Relaxed crystal structures

Hg2CdS2Br2 (I212121), relaxed in r2SCAN+rVV10:
{"group": "I2_12_12_1", "cell": {"a": 9.919, "b": 8.662, "c": 9.077}, "sites": [["Cd", "4a", 0.308, 0, 0.25], ["Hg", "4b", 0.25, 0.312, 0], ["Hg", "4c", 0, 0.25, 0.277], ["S", "8d", 0.2384, 0.2824, 0.2616], ["Br", "8d", 0.0279, 0.005, -0.0144]]}

CuHgSBr (Pna21), relaxed in r2SCAN+rVV10:
{"group": "Pna2_1", "cell": {"a": 6.931, "b": 8.06, "c": 6.736}, "sites": [["Cu", "4a", 0.051, 0.1272, 0], ["Hg", "4a", 0.4787, 1.0315, 0.6117], ["S", "4a", 0.3592, 0.1636, 0.9028], ["Br", "4a", 0.0879, 0.132, 0.3737]]}

PbHg2S2Br2 (I212121), relaxed in r2SCAN+rVV10:
{"group": "I2_12_12_1", "cell": {"a": 8.528, "b": 11.373, "c": 8.587}, "sites": [["Pb", "4a", 0.2907, 0, 0.25], ["Hg", "4b", 0.25, 0.2792, 0], ["Hg", "4c", 0, 0.25, 0.3037], ["S", "8d", 0.2756, 0.2636, 0.2756], ["Br", "8d", 0.0034, 0.013, 0.0262]]}
